Relaxed crystal structures

SrMg4Ga2 (Cmmm), relaxed in r2SCAN:
{"group": "Cmmm", "cell": {"a": 4.556, "b": 16.008, "c": 4.556}, "sites": [["Sr", "2a", 0, 0, 0], ["Mg", "4i", 0, 0.3202, 0], ["Mg", "4j", 0, 0.1794, 0.5], ["Ga", "4j", 0, 0.4214, 0.5]]}

BaMg4Si2 (Cmmm), relaxed in r2SCAN:
{"group": "Cmmm", "cell": {"a": 4.554, "b": 15.951, "c": 4.566}, "sites": [["Ba", "2a", 0, 0, 0], ["Mg", "4i", 0, 0.3204, 0], ["Mg", "4j", 0, 0.1768, 0.5], ["Si", "4j", 0, 0.4209, 0.5]]}

SrAg4Ge2 (Cmmm), relaxed in r2SCAN:
{"group": "Cmmm", "cell": {"a": 4.442, "b": 14.436, "c": 4.447}, "sites": [["Sr", "2a", 0, 0, 0], ["Ag", "4i", 0, 0.3147, 0], ["Ag", "4j", 0, 0.1848, 0.5], ["Ge", "4j", 0, 0.4139, 0.5]]}

BaCd4Ge2 (Cmmm), relaxed in r2SCAN:
{"group": "Cmmm", "cell": {"a": 4.564, "b": 16.177, "c": 4.558}, "sites": [["Ba", "2a", 0, 0, 0], ["Cd", "4i", 0, 0.3117, 0], ["Cd", "4j", 0, 0.1825, 0.5], ["Ge", "4j", 0, 0.4174, 0.5]]}

SrZn4Ge2 (Cmmm), relaxed in r2SCAN:
{"group": "Cmmm", "cell": {"a": 4.178, "b": 14.964, "c": 4.169}, "sites": [["Sr", "2a", 0, 0, 0], ["Zn", "4i", 0, 0.3057, 0], ["Zn", "4j", 0, 0.1889, 0.5], ["Ge", "4j", 0, 0.4083, 0.5]]}
